Relaxed surfaces of IrGe (Pnma)

Miller indices refer to the conventional cell with roughly a = 5.6 Å, b = 3.5 Å, c = 6.3 Å. A slab's termination, or an adsorbate's site, needn't be the most stable one. Unless it was free, the lattice is the bulk crystal's, which may come from another functional.

A (011) slab with N added as an adsorbate (12 Ge, 12 Ir and 1 N atoms), relaxed in RPBE with the first 14 atoms held:
25
Lattice="5.6316 0 0 0 7.3345 0 0 0 22.7025" pbc="T T F"
Ge 3.873 1.026 6.125
Ge 4.574 4.693 6.125
Ir 0.047 2.597 6.884
Ir 2.768 6.264 6.884
Ir 2.856 3.097 7.049
Ir 5.591 6.764 7.049
Ge 1.71 1.004 7.943
Ge 1.106 4.671 7.943
Ge 4.47 2.779 9.032
Ge 3.978 6.447 9.032
Ir 5.614 0.759 10.006
Ir 2.833 4.427 10.006
Ir 2.798 1.11 10.197
Ir 0.018 4.778 10.197
Ge 1.163 2.758 11.187
Ge 1.619 6.441 11.204
Ge 4.606 0.902 12.209
Ge 3.854 4.582 12.266
Ir 2.749 2.377 13.246
Ir 5.589 6.13 13.182
Ir 5.525 3.012 13.294
Ir 2.8 6.734 13.386
Ge 1.722 4.56 14.1
N 2.124 0.936 14.366
Ge 0.186 0.875 14.716

A (011) slab (12 Ge and 12 Ir atoms), relaxed in RPBE with the first 14 atoms held:
24
Lattice="5.6316 0 0 0 7.3345 0 0 0 22.7025" pbc="T T F"
Ge 3.873 1.026 6.125
Ge 4.574 4.693 6.125
Ir 0.047 2.597 6.884
Ir 2.768 6.264 6.884
Ir 2.856 3.097 7.049
Ir 5.591 6.764 7.049
Ge 1.71 1.004 7.943
Ge 1.106 4.671 7.943
Ge 4.47 2.779 9.032
Ge 3.978 6.447 9.032
Ir 5.614 0.759 10.006
Ir 2.833 4.427 10.006
Ir 2.798 1.11 10.197
Ir 0.018 4.778 10.197
Ge 1.163 2.757 11.171
Ge 1.656 6.424 11.17
Ge 4.525 0.862 12.26
Ge 3.92 4.532 12.259
Ir 2.782 2.438 13.15
Ir 0.042 6.104 13.151
Ir 5.59 2.942 13.318
Ir 2.863 6.606 13.319
Ge 1.058 0.845 14.068
Ge 1.763 4.51 14.085

A (011) slab with O added as an adsorbate (12 Ge, 12 Ir and 1 O atoms), relaxed in RPBE with the first 14 atoms held:
25
Lattice="5.6316 0 0 0 7.3345 0 0 0 22.7025" pbc="T T F"
Ge 3.873 1.026 6.125
Ge 4.574 4.693 6.125
Ir 0.047 2.597 6.884
Ir 2.768 6.264 6.884
Ir 2.856 3.097 7.049
Ir 5.591 6.764 7.049
Ge 1.71 1.004 7.943
Ge 1.106 4.671 7.943
Ge 4.47 2.779 9.032
Ge 3.978 6.447 9.032
Ir 5.614 0.759 10.006
Ir 2.833 4.427 10.006
Ir 2.798 1.11 10.197
Ir 0.018 4.778 10.197
Ge 1.124 2.76 11.192
Ge 1.682 6.423 11.157
Ge 3.9 4.531 12.237
Ge 4.55 0.89 12.265
Ir 2.722 2.41 13.099
Ir 0.075 6.085 13.089
Ir 2.921 6.604 13.311
Ir 5.533 3.063 13.422
Ge 1.818 4.516 14.124
Ge 1.13 0.749 14.178
O 5.63 1.811 15.07

A (011) slab with O added as an adsorbate (12 Ge, 12 Ir and 1 O atoms), relaxed in RPBE with the first 14 atoms held:
25
Lattice="5.6316 0 0 0 7.3345 0 0 0 22.7025" pbc="T T F"
Ge 3.873 1.026 6.125
Ge 4.574 4.693 6.125
Ir 0.047 2.597 6.884
Ir 2.768 6.264 6.884
Ir 2.856 3.097 7.049
Ir 5.591 6.764 7.049
Ge 1.71 1.004 7.943
Ge 1.106 4.671 7.943
Ge 4.47 2.779 9.032
Ge 3.978 6.447 9.032
Ir 5.614 0.759 10.006
Ir 2.833 4.427 10.006
Ir 2.798 1.11 10.197
Ir 0.018 4.778 10.197
Ge 1.18 2.766 11.197
Ge 1.671 6.426 11.161
Ge 3.883 4.602 12.217
Ge 4.587 0.97 12.292
Ir 0.046 6.183 13.118
Ir 2.773 2.542 13.195
Ir 5.61 3.011 13.324
Ir 2.851 6.687 13.297
Ge 1.078 0.918 14.153
Ge 2.244 4.6 14.513
O 0.349 4.7 14.621

A (011) slab with O added as an adsorbate (12 Ge, 12 Ir and 1 O atoms), relaxed in RPBE with the first 14 atoms held:
25
Lattice="5.6316 0 0 0 7.3345 0 0 0 22.7025" pbc="T T F"
Ge 3.873 1.026 6.125
Ge 4.574 4.693 6.125
Ir 0.047 2.597 6.884
Ir 2.768 6.264 6.884
Ir 2.856 3.097 7.049
Ir 5.591 6.764 7.049
Ge 1.71 1.004 7.943
Ge 1.106 4.671 7.943
Ge 4.47 2.779 9.032
Ge 3.978 6.447 9.032
Ir 5.614 0.759 10.006
Ir 2.833 4.427 10.006
Ir 2.798 1.11 10.197
Ir 0.018 4.778 10.197
Ge 1.159 2.757 11.175
Ge 1.644 6.431 11.155
Ge 4.565 0.869 12.284
Ge 3.934 4.522 12.258
Ir 2.771 2.434 13.127
Ir 0.053 6.104 13.11
Ir 5.595 2.926 13.296
Ir 2.857 6.611 13.26
Ge 1.759 4.514 14.114
Ge 1.13 0.84 14.367
O 0.778 0.771 16.015
